Relaxed point defects in Th3LaN5 (P3m1)

Each is one defect in a periodic cell, named by the atoms that it adds and removes. Nearby atoms may have rearranged, and its site needn't be the most stable one. Unless it was free, the lattice is the bulk crystal's, which may come from another functional.

One N vacancy (La7N34Th21, charge +3), loosely relaxed in r2SCAN:
62
Lattice="-7.7562 -6.7171 0 -9.6953 3.3586 0 0 0 -12.5129" pbc="T T T"
Th -9.655 -3.375 -12.486
Th -11.665 -0.015 -12.486
Th -7.759 0.046 -12.487
Th -3.882 0.001 -12.476
Th -13.481 -3.401 -12.375
Th -5.825 -3.246 -12.373
Th -0.085 -0.056 -12.374
N -7.604 -4.56 -10.915
N -13.702 -1.179 -10.888
N -7.741 2.391 -10.889
N -11.729 -4.436 -10.811
N -5.817 -1.213 -10.806
N -1.856 -1.065 -10.803
N -9.699 -1.109 -10.653
Th -9.707 -5.638 -9.395
Th -11.592 -2.256 -9.398
Th -15.507 -2.239 -9.432
Th -7.775 -2.184 -9.403
Th -3.91 -2.237 -9.403
Th -9.74 1.085 -9.397
Th -5.803 1.145 -9.399
N -13.541 -3.389 -8.426
N -9.684 -3.395 -8.415
N -5.811 -3.317 -8.431
N -11.672 0.002 -8.4
N -7.741 0.025 -8.401
N -3.885 -0.003 -8.416
N -0.05 -0.007 -8.432
La -13.522 -3.371 -6.043
La -9.686 -3.37 -5.952
La -5.825 -3.303 -6.046
La -0.039 -0.025 -6.047
La -11.649 -0.009 -5.944
La -7.761 0.029 -5.944
La -3.88 -0.002 -5.928
N -7.683 -4.519 -4.994
N -13.646 -1.144 -4.989
N -9.687 -1.123 -5.007
N -7.735 2.34 -4.993
N -11.621 -4.47 -4.939
N -5.822 -1.108 -4.947
N -1.92 -1.125 -4.933
Th -15.509 -2.227 -3.329
Th -9.645 -5.616 -2.95
Th -11.656 -2.265 -2.951
Th -9.71 1.166 -2.951
Th -5.824 1.18 -2.952
Th -3.917 -2.267 -2.949
Th -7.723 -2.241 -2.947
N -9.668 -3.364 -2.476
N -11.645 -0.018 -2.484
N -7.761 0.032 -2.491
N -3.879 0.007 -2.495
N -5.829 -3.514 -2.329
N -17.286 -3.273 -2.324
N -13.71 -3.249 -2.326
N -9.694 -5.616 -0.595
N -11.605 -2.267 -0.586
N -7.747 -2.191 -0.591
N -3.89 -2.228 -0.598
N -9.735 1.117 -0.595
N -5.805 1.137 -0.6

One N vacancy (La7N34Th21, charge +1), loosely relaxed in r2SCAN:
62
Lattice="-7.7562 -6.7171 0 -9.6953 3.3586 0 0 0 -12.5129" pbc="T T T"
Th -13.504 -3.384 -12.459
Th -9.683 -3.356 -12.471
Th -11.636 0.009 -12.47
Th -7.756 0.008 -12.47
Th -3.881 0.001 -12.484
Th -0.055 -0.026 -12.459
Th -5.826 -3.299 -12.449
N -7.749 -4.461 -10.787
N -11.697 -4.435 -10.762
N -5.821 -1.19 -10.772
N -13.573 -1.106 -10.758
N -1.882 -1.083 -10.775
N -9.687 -1.104 -10.722
N -7.741 2.204 -10.733
Th -15.512 -2.237 -9.484
Th -9.693 -5.605 -9.415
Th -11.635 -2.236 -9.415
Th -7.765 -2.236 -9.409
Th -3.89 -2.249 -9.41
Th -9.693 1.117 -9.413
Th -5.831 1.142 -9.412
N -7.772 -6.708 -8.412
N -13.564 -3.367 -8.4
N -9.7 -3.369 -8.369
N -5.808 -3.359 -8.399
N -11.646 0.011 -8.36
N -3.868 0 -8.387
N -7.748 -0.014 -8.346
La -13.565 -3.355 -6.028
La -9.704 -3.358 -5.959
La -5.819 -3.346 -6.031
La -11.635 0.008 -5.959
La -7.76 -0.002 -5.954
La -3.883 0 -5.961
La -0.012 0.001 -6.036
N -11.652 -4.467 -4.961
N -7.727 -4.491 -4.971
N -13.596 -1.122 -4.969
N -9.696 -1.122 -4.969
N -5.803 -1.139 -4.955
N -1.915 -1.092 -4.957
N -7.748 2.283 -4.969
Th -15.51 -2.237 -3.205
Th -9.674 -5.607 -2.983
Th -3.905 -2.25 -2.979
Th -11.646 -2.235 -2.98
Th -7.74 -2.25 -2.981
Th -9.691 1.148 -2.981
Th -5.82 1.154 -2.983
N -9.69 -3.359 -2.492
N -11.636 0.011 -2.49
N -7.752 0.007 -2.501
N -3.881 0.006 -2.491
N -5.818 -3.463 -2.391
N -17.361 -3.3 -2.389
N -13.649 -3.294 -2.391
N -9.696 -5.6 -0.61
N -11.624 -2.232 -0.61
N -7.752 -2.229 -0.619
N -3.892 -2.233 -0.609
N -9.698 1.13 -0.617
N -5.821 1.132 -0.615

One N vacancy (La7N34Th21, charge +2, atomic moments summing to 0.4 μB), loosely relaxed in r2SCAN:
62
Lattice="-7.7562 -6.7171 0 -9.6953 3.3586 0 0 0 -12.5129" pbc="T T T"
Th -9.677 -3.365 -12.477
Th -11.646 -0.001 -12.475
Th -7.755 0.021 -12.478
Th -3.882 0.004 -12.479
Th -13.522 -3.375 -12.431
Th -5.823 -3.304 -12.427
Th -0.041 -0.019 -12.427
N -7.653 -4.539 -10.85
N -11.713 -4.439 -10.78
N -13.672 -1.155 -10.826
N -5.816 -1.201 -10.779
N -1.872 -1.074 -10.778
N -7.73 2.336 -10.809
N -9.69 -1.11 -10.687
Th -9.691 -5.63 -9.414
Th -11.609 -2.251 -9.42
Th -15.516 -2.239 -9.409
Th -7.761 -2.203 -9.415
Th -3.911 -2.239 -9.412
Th -9.724 1.103 -9.419
Th -5.81 1.15 -9.413
N -13.545 -3.381 -8.4
N -9.69 -3.38 -8.405
N -5.812 -3.327 -8.4
N -11.659 0.003 -8.394
N -7.747 0.009 -8.389
N -3.875 0 -8.406
N -0.042 -0.011 -8.401
La -13.542 -3.366 -6.023
La -9.685 -3.361 -5.967
La -5.826 -3.324 -6.023
La -11.65 -0.008 -5.963
La -7.764 0.019 -5.96
La -3.879 0.001 -5.954
La -0.03 -0.015 -6.024
N -11.62 -4.469 -4.956
N -7.707 -4.505 -4.974
N -13.623 -1.134 -4.972
N -9.692 -1.119 -4.992
N -5.818 -1.109 -4.958
N -7.741 2.309 -4.978
N -1.927 -1.123 -4.949
Th -15.509 -2.233 -3.233
Th -9.667 -5.609 -2.97
Th -3.905 -2.253 -2.967
Th -11.646 -2.249 -2.966
Th -7.735 -2.24 -2.967
Th -9.703 1.153 -2.966
Th -5.819 1.159 -2.971
N -9.678 -3.361 -2.474
N -11.641 -0.004 -2.476
N -7.758 0.02 -2.486
N -3.88 0.007 -2.485
N -5.823 -3.464 -2.384
N -17.345 -3.297 -2.381
N -13.659 -3.285 -2.386
N -9.691 -5.608 -0.6
N -11.622 -2.249 -0.594
N -7.748 -2.217 -0.6
N -3.89 -2.234 -0.599
N -9.711 1.13 -0.598
N -5.815 1.138 -0.604
